Relaxed structures: TiN(001) on Al2O3(11−20) (corundum structure)

The metal film is strained to fit the substrate, and the learned potential PET-MAD placed it. DFT then relaxed the substrate's upper half and the film's two nearest planes, with the rest of the film rigid.

The substrate's slab alone (32 Al and 48 O atoms), relaxed in r2SCAN+rVV10:
80
Lattice="-6.9858 0 0 -1.0413 -10.1879 0 0 0 28.5869" pbc="T T F"
O -2.269 -5.097 5.5
O -1.748 -0.003 5.5
O -5.045 -8.379 5.753
O -6.997 -6.903 5.753
O -4.524 -3.285 5.753
O -6.476 -1.809 5.753
Al -3.434 -8.861 6.387
Al -1.623 -6.426 6.388
Al -2.913 -3.767 6.387
Al -1.103 -1.332 6.388
Al -6.782 -8.582 6.475
Al -5.259 -6.702 6.476
Al -6.262 -3.488 6.475
Al -4.738 -1.608 6.476
O -1.558 -8.411 7.043
O -3.499 -6.872 7.046
O -1.038 -3.317 7.043
O -2.978 -1.778 7.046
O -5.76 -5.094 7.277
O -5.24 0 7.277
O -6.021 -7.641 7.971
O -5.501 -2.547 7.971
O -3.785 -9.427 8.097
O -1.271 -5.855 8.097
O -3.264 -4.333 8.097
O -0.75 -0.761 8.097
Al -5.447 -9.167 8.821
Al -1.98 -9.124 8.76
Al -3.076 -6.158 8.76
Al -6.594 -6.115 8.82
Al -4.927 -4.073 8.821
Al -1.46 -4.03 8.76
Al -2.555 -1.064 8.76
Al -6.073 -1.021 8.82
O -7.271 -9.407 9.521
O -4.769 -5.874 9.521
O -6.751 -4.314 9.521
O -4.249 -0.78 9.521
O -2.527 -7.641 9.713
O -2.007 -2.547 9.713
O -2.267 -5.094 10.282
O -1.747 0 10.282
O -5.031 -8.428 10.479
O -7.011 -6.854 10.479
O -4.51 -3.334 10.479
O -6.49 -1.76 10.479
Al -6.854 -8.664 11.158
Al -3.334 -8.706 11.224
Al -5.187 -6.618 11.157
Al -1.721 -6.577 11.224
Al -6.334 -3.57 11.158
Al -2.814 -3.612 11.224
Al -4.666 -1.524 11.157
Al -1.201 -1.483 11.224
O -1.532 -8.403 11.88
O -3.523 -6.88 11.88
O -1.011 -3.309 11.88
O -3.003 -1.786 11.88
O -5.76 -5.094 12.009
O -5.24 0 12.009
O -6.021 -7.642 12.713
O -5.5 -2.548 12.713
O -3.757 -9.419 12.938
O -1.299 -5.864 12.94
O -3.237 -4.325 12.938
O -0.778 -0.77 12.94
Al -5.519 -9.247 13.507
Al -6.522 -6.036 13.507
Al -4.998 -4.154 13.507
Al -6.001 -0.942 13.507
Al -1.883 -8.974 13.594
Al -3.172 -6.311 13.595
Al -1.363 -3.88 13.594
Al -2.651 -1.217 13.595
O -7.258 -9.454 14.23
O -4.782 -5.83 14.23
O -6.737 -4.36 14.23
O -4.262 -0.736 14.23
O -2.528 -7.643 14.48
O -2.007 -2.549 14.48

The strained film alone (32 N and 32 Ti atoms), relaxed in r2SCAN+rVV10:
64
Lattice="-6.9858 0 0 -1.0413 -10.1879 0 0 0 28.5869" pbc="T T F"
N -7.807 -9.431 16.56
N -5.057 -8.157 16.56
N -2.307 -6.884 16.56
N -6.543 -5.61 16.56
N -3.793 -4.337 16.56
N -1.043 -3.063 16.56
N -5.279 -1.79 16.56
N -2.53 -0.516 16.56
Ti -5.688 -10.068 16.723
Ti -2.939 -8.794 16.723
Ti -7.175 -7.521 16.723
Ti -4.425 -6.247 16.723
Ti -1.675 -4.973 16.723
Ti -5.911 -3.7 16.723
Ti -3.161 -2.427 16.723
Ti -0.411 -1.153 16.723
N -5.688 -10.068 18.719
Ti -7.806 -9.431 18.735
N -2.938 -8.794 18.719
Ti -5.056 -8.157 18.735
N -7.174 -7.521 18.719
Ti -2.306 -6.884 18.735
N -4.424 -6.247 18.719
Ti -6.542 -5.61 18.735
N -1.675 -4.973 18.719
Ti -3.792 -4.337 18.735
N -5.91 -3.7 18.719
Ti -1.043 -3.063 18.735
N -3.161 -2.426 18.719
Ti -5.279 -1.79 18.735
N -0.411 -1.153 18.719
Ti -2.529 -0.516 18.735
Ti -5.69 -10.067 20.848
N -7.808 -9.431 20.848
Ti -2.94 -8.794 20.848
N -5.058 -8.157 20.848
Ti -7.176 -7.52 20.848
N -2.308 -6.883 20.848
Ti -4.426 -6.247 20.848
N -6.544 -5.61 20.848
Ti -1.676 -4.973 20.848
N -3.794 -4.337 20.848
Ti -5.912 -3.7 20.848
N -1.044 -3.063 20.848
Ti -3.162 -2.426 20.848
N -5.28 -1.79 20.848
Ti -0.412 -1.153 20.848
N -2.53 -0.516 20.848
N -5.69 -10.067 22.961
Ti -7.808 -9.431 22.961
N -2.94 -8.794 22.961
Ti -5.058 -8.157 22.961
N -7.176 -7.52 22.961
Ti -2.308 -6.883 22.961
N -4.426 -6.247 22.961
Ti -6.544 -5.61 22.961
N -1.676 -4.973 22.961
Ti -3.794 -4.337 22.961
N -5.912 -3.7 22.961
Ti -1.044 -3.063 22.961
N -3.162 -2.426 22.961
Ti -5.28 -1.79 22.961
N -0.412 -1.153 22.961
Ti -2.53 -0.516 22.961
